Relaxed structures from a DFT study of these cases:
- an O vacancy with 2 N in place of 2 O beside it near the interface of amorphous Al2O3 on amorphous InGa3Zn2O8
- an O vacancy near the interface of amorphous Al2O3 on amorphous InGa3Zn2O8

They can include metastable forms and reference structures, such as a clean host or a free molecule. Learned potentials proposed many of the starting structures, and made any amorphous part.

A periodic cell (Al52Ga30In10O158Zn20), relaxed in r2SCAN:
270
Lattice="11 0 0 0 11 0 0 0 25.3497" pbc="T T T"
Ga 8.366 3.902 0.225
O 7.868 9.377 0.225
O 0.285 9.904 0.278
In 2.51 3.901 0.429
Zn 7.558 0.331 0.706
Zn 3.608 0.68 0.673
O 5.62 7.191 0.747
Ga 9.585 9.091 0.927
Ga 5.542 5.234 0.96
Ga 3.421 7.334 1.01
O 5.784 3.191 1.207
O 3.682 5.465 1.16
O 8.94 5.461 1.162
In 10.971 6.185 1.242
O 1.503 7.722 1.202
O 8.972 2.821 1.616
O 2.986 2.291 1.673
Zn 10.918 2.871 1.686
O 3.287 10.111 1.726
O 0.355 0.989 1.755
Zn 1.438 9.709 1.899
O 8.979 10.554 2.135
O 6.268 0.348 2.174
O 0.779 4.465 2.322
O 9.858 7.794 2.326
Ga 6.03 2.09 2.617
O 6.001 5.5 2.801
Zn 8.296 6.401 2.772
O 3.918 7.822 2.778
O 7.251 7.994 3.116
Ga 10.285 0.38 3.152
Zn 8.679 3.67 3.28
Ga 5.611 7.281 3.315
Ga 3.839 9.864 3.45
Ga 2.812 2.005 3.452
In 7.278 10.011 3.466
O 0.371 9.832 3.599
O 7.266 2.44 3.95
O 4.639 2.529 3.865
Zn 4.76 4.564 3.893
O 0.941 6.717 3.885
Ga 10.703 8.073 3.957
O 2.844 0.34 4.131
Ga 1.259 4.81 4.075
O 10.003 1.853 4.279
O 8.711 5.233 4.308
Zn 2.79 7.136 4.325
O 5.407 9.784 4.398
O 1.747 2.944 4.574
O 3.1 5.208 4.667
O 8.645 10.677 4.929
O 2.94 8.916 5.038
O 5.142 7.23 5.148
Zn 1.588 10.345 5.138
Ga 8.308 1.518 5.216
Ga 5.486 2.445 5.563
O 5.89 4.258 5.615
O 10.025 7.996 5.634
O 0.518 4.691 5.824
Zn 10.701 2.9 5.861
Ga 4.61 8.86 5.971
O 6.657 1.157 6.147
In 7.797 4.983 6.212
Zn 4.785 5.859 6.383
O 8.758 2.865 6.498
In 2.436 3.838 6.524
Zn 10.746 6.324 6.576
O 4.048 2.422 6.739
In 9.116 9.566 6.688
O 0.539 10.281 6.699
O 4.531 10.451 7
O 7.08 9.16 7.207
O 0.951 2.441 7.438
Ga 6.308 10.808 7.405
O 9.181 5.753 7.477
O 1.324 7.045 7.482
O 6.295 6.019 7.631
O 3.632 5.081 7.722
Zn 1.49 0.565 7.788
O 4.197 8.05 7.777
Ga 0.848 8.736 7.787
O 8.854 0.245 8.063
Ga 4.443 1.905 8.454
In 8.026 2.192 8.473
O 10.104 8.861 8.495
O 6.119 1.148 8.733
Zn 2.881 6.693 8.7
Ga 3.848 9.787 8.678
In 6.161 7.824 8.762
O 3.14 0.738 8.909
Ga 5.425 4.825 8.899
O 2.015 9.543 8.907
O 7.11 3.989 9.027
Ga 0.362 2.734 9.206
Zn 8.785 5.078 9.213
O 9.637 3.2 9.521
O 4.495 3.298 9.65
O 5.47 9.694 9.639
O 0.252 0.866 9.706
O 1.601 3.972 9.799
Ga 9.603 10.893 9.761
O 4.786 6.284 9.921
Ga 9.475 7.9 9.927
O 7.746 7.345 9.988
Zn 1.914 0.064 10.399
O 10.001 6.204 10.385
Zn 6.296 0.216 10.62
O 8.224 0.956 10.552
O 2.024 6.949 10.603
Ga 3.07 3.36 10.798
O 9.802 9.454 11.002
In 0.719 5.412 11.181
O 2.968 9.812 11.354
O 2.464 1.775 11.515
In 9.14 2.517 11.671
Zn 7.945 6.197 11.657
Ga 4.443 6.288 11.732
Ga 2.161 8.29 11.892
O 10.998 3.528 11.984
O 8.244 4.368 12.137
O 3.512 4.645 12.059
O 5.386 0.952 12.156
O 6.123 6.692 12.358
Zn 3.716 0.156 12.559
O 10.343 1.092 12.843
Ga 1.113 1.608 12.808
O 3.534 7.47 12.881
O 8.585 7.686 12.925
Ga 9.831 9.062 12.85
O 0.629 8.342 13.054
O 0.541 5.685 13.324
Ga 6.781 8.029 13.428
O 1.991 0.116 13.499
Ga 6.181 1.752 13.616
O 8.048 2.047 13.674
O 6.023 3.655 13.683
Al 0.05 4.064 13.702
O 6.817 9.825 13.675
Zn 4.122 4.027 13.774
Al 7.831 4.048 13.827
O 1.318 2.899 14.075
Al 0.624 7.082 14.357
O 9.676 10.012 14.43
Ga 9.509 0.998 14.592
O 9.545 3.966 14.595
O 7.531 5.621 14.743
Al 3.754 7.501 14.673
O 4.178 5.698 14.961
O 5.714 7.552 15.009
O 3.38 9.294 15.041
Al 2.042 10.523 15.12
O 5.346 1.412 15.165
O 2.106 6.855 15.248
Al 7.237 10.04 15.336
Al 5.885 5.718 15.499
O 10.251 7.345 15.455
O 3.281 3.469 15.551
Al 8.629 6.59 15.842
O 10.611 1.928 15.915
Al 1.515 2.56 15.851
Al 2.575 5.177 15.866
O 8.258 0.308 15.975
O 2.327 0.989 16.049
O 8.102 8.45 15.998
Al 9.997 9.082 16.016
O 0.728 9.706 16.02
O 0.889 4.334 16.128
Al 4.79 2.703 16.196
Al 9.879 3.587 16.391
O 5.864 9.794 16.412
O 5.838 4.162 16.484
Al 4.174 9.516 16.607
O 8.143 2.857 16.935
O 9.037 5.183 16.913
Al 6.279 8.099 16.86
O 6.853 6.388 17.077
O 4.337 7.808 17.14
Al 7.377 4.402 17.353
Al 8.022 1.205 17.483
O 2.758 5.412 17.602
O 3.02 10.249 17.613
O 4.374 2.027 17.736
Al 1.273 9.672 17.741
O 1.64 2.575 17.813
Al 2.781 1.075 17.936
O 10.265 9.145 18.043
O 10.375 3.483 18.21
Al 1.307 4.396 18.211
Al 3.052 7.073 18.158
O 1.544 8.006 18.192
O 6.603 0.603 18.34
O 9.441 0.843 18.506
Al 0.012 1.835 18.544
O 0.23 5.766 18.537
O 6.886 8.507 18.49
O 0.999 0.224 18.581
Al 9.584 5.076 18.918
Al 10.886 7.46 18.91
Al 7.374 6.836 18.959
O 9.116 6.901 19.027
O 7.595 4.825 19.065
Al 5.228 1.57 19.239
Al 9.555 10.267 19.336
Al 6.469 10.071 19.395
O 3.486 0.94 19.703
O 4.829 9.375 19.706
O 3.568 6.85 19.806
O 1.964 4.284 20.021
O 6.076 2.934 20.133
O 6.058 6.453 20.092
O 8.062 10.054 20.219
O 0.561 1.905 20.259
Al 1.089 0.163 20.475
Al 6.234 4.716 20.53
O 5.832 0.49 20.65
O 0.301 7.519 20.636
O 2.199 9.744 20.588
O 9.871 4.747 20.654
Al 5.016 7.848 20.673
Al 3.867 10.48 20.706
Al 3.025 5.508 20.792
O 10.542 10.326 20.763
Al 1.397 3.073 21.208
O 4.454 4.618 21.379
Al 6.674 1.851 21.491
Al 0.135 5.858 21.509
Al 1.834 8.159 21.531
O 6.364 8.568 21.658
O 1.893 6.26 21.917
O 3.689 8.224 21.913
Al 7.712 9.578 21.899
O 8.354 2.36 21.982
O 7.283 4.896 22.03
Al 8.98 4.24 22.139
O 2.763 2.478 22.244
O 1.111 0.397 22.275
O 0.483 3.993 22.376
O 4.009 10.953 22.501
Al 10.729 10.18 22.587
Al 4.211 3.416 22.663
O 9.875 6.063 22.749
O 9.201 9.067 22.724
O 5.712 2.49 22.847
O 7.209 0.101 22.869
Al 2.571 0.853 23.045
O 0.91 8.824 23.036
Al 6.661 5.774 23.45
Al 8.537 1.361 23.465
O 5.084 6.392 23.451
Al 4.294 7.915 23.508
Al 5.473 10.809 23.536
Al 9.328 7.484 23.553
O 10.042 0.486 23.877
O 9.329 3.806 23.945
Al 0.096 3.984 24.062
O 7.663 7.114 24.058
O 5.456 9.152 24.171
O 4.098 3.497 24.426
O 2.16 0.578 24.701
O 2.958 8.017 24.653
Al 5.764 2.616 24.766
O 6.692 4.58 24.829
Al 1.13 8.391 24.785
O 5.188 0.881 24.906
O 7.597 1.933 24.867
O 0.976 5.182 24.994
O 10.342 7.707 24.996
O 0.556 2.612 25.083
Al 6.656 8.198 25.08
Al 0.449 0.763 25.23
